Relaxed crystal structures

Li5NCl2 (R-3m), relaxed in r2SCAN:
{"group": "R-3m", "cell": {"a": 3.623, "c": 28.558}, "sites": [["Li", "3a", 0, 0, 0], ["Li", "6c", 0, 0, 0.1743], ["Li", "6c", 0, 0, 0.4333], ["N", "3b", 0, 0, 0.5], ["Cl", "6c", 0, 0, 0.2816]]}

Li2CN2 (P42/mnm), relaxed in r2SCAN:
{"group": "P4_2/mnm", "cell": {"a": 4.5, "c": 5.278}, "sites": [["Li", "4d", 0, 0.5, 0.25], ["C", "2a", 0, 0, 0], ["N", "4f", 0.1934, 0.1934, 0]]}

Li4BN2I (I41/amd), relaxed in r2SCAN:
{"group": "I4_1/amd", "origin": 1, "cell": {"a": 5.88, "c": 15.728}, "sites": [["Li", "16f", 0.1937, 0.25, 0.125], ["B", "4a", 0, 0, 0], ["N", "8e", 0, 0, 0.0851], ["I", "4b", 0, 0, 0.5]]}

Li4FeN2 (Immm), relaxed in r2SCAN:
{"group": "Immm", "cell": {"a": 3.403, "b": 5.092, "c": 10.002}, "sites": [["Li", "8l", 0, 0.2658, 0.3295], ["Fe", "2a", 0, 0, 0], ["N", "4i", 0, 0, 0.1773]]}

Li4ZnN2 (Immm), no spin, relaxed in r2SCAN:
{"group": "Immm", "cell": {"a": 3.463, "b": 5.094, "c": 10.307}, "sites": [["Li", "8l", 0, 0.2778, 0.3173], ["Zn", "2a", 0, 0, 0], ["N", "4i", 0, 0, 0.1764]]}

Li4BeN2 (Immm), relaxed in r2SCAN:
{"group": "Immm", "cell": {"a": 3.44, "b": 5.051, "c": 9.252}, "sites": [["Li", "8l", 0, 0.2768, 0.3244], ["Be", "2a", 0, 0, 0], ["N", "4i", 0, 0, 0.1656]]}

Li4BN2H (Immm), no spin, relaxed in r2SCAN:
{"group": "Immm", "cell": {"a": 3.41, "b": 5.012, "c": 8.725}, "sites": [["Li", "8l", 0, 0.2447, 0.3446], ["B", "2a", 0, 0, 0], ["N", "4i", 0, 0, 0.1541], ["H", "2c", 0.5, 0.5, 0]]}

Li4CdN2 (Immm), relaxed in r2SCAN:
{"group": "Immm", "cell": {"a": 3.461, "b": 5.09, "c": 11.253}, "sites": [["Li", "8l", 0, 0.279, 0.3111], ["Cd", "2a", 0, 0, 0], ["N", "4i", 0, 0, 0.182]]}

Li4NiN2 (Immm), relaxed in r2SCAN:
{"group": "Immm", "cell": {"a": 3.445, "b": 5.156, "c": 9.695}, "sites": [["Li", "8l", 0, 0.2725, 0.3308], ["Ni", "2a", 0, 0, 0], ["N", "4i", 0, 0, 0.1794]]}

Li4PtN2 (Immm), relaxed in r2SCAN:
{"group": "Immm", "cell": {"a": 3.438, "b": 5.241, "c": 10.114}, "sites": [["Li", "8l", 0, 0.2691, 0.333], ["Pt", "2a", 0, 0, 0], ["N", "4i", 0, 0, 0.1892]]}

Li4PdN2 (Immm), relaxed in r2SCAN:
{"group": "Immm", "cell": {"a": 3.402, "b": 5.197, "c": 10.232}, "sites": [["Li", "8l", 0, 0.2682, 0.332], ["Pd", "2a", 0, 0, 0], ["N", "4i", 0, 0, 0.1876]]}

Li4IrN2 (Immm), relaxed in r2SCAN:
{"group": "Immm", "cell": {"a": 3.483, "b": 5.176, "c": 9.9}, "sites": [["Li", "8l", 0, 0.2639, 0.339], ["Ir", "2a", 0, 0, 0], ["N", "4i", 0, 0, 0.1869]]}
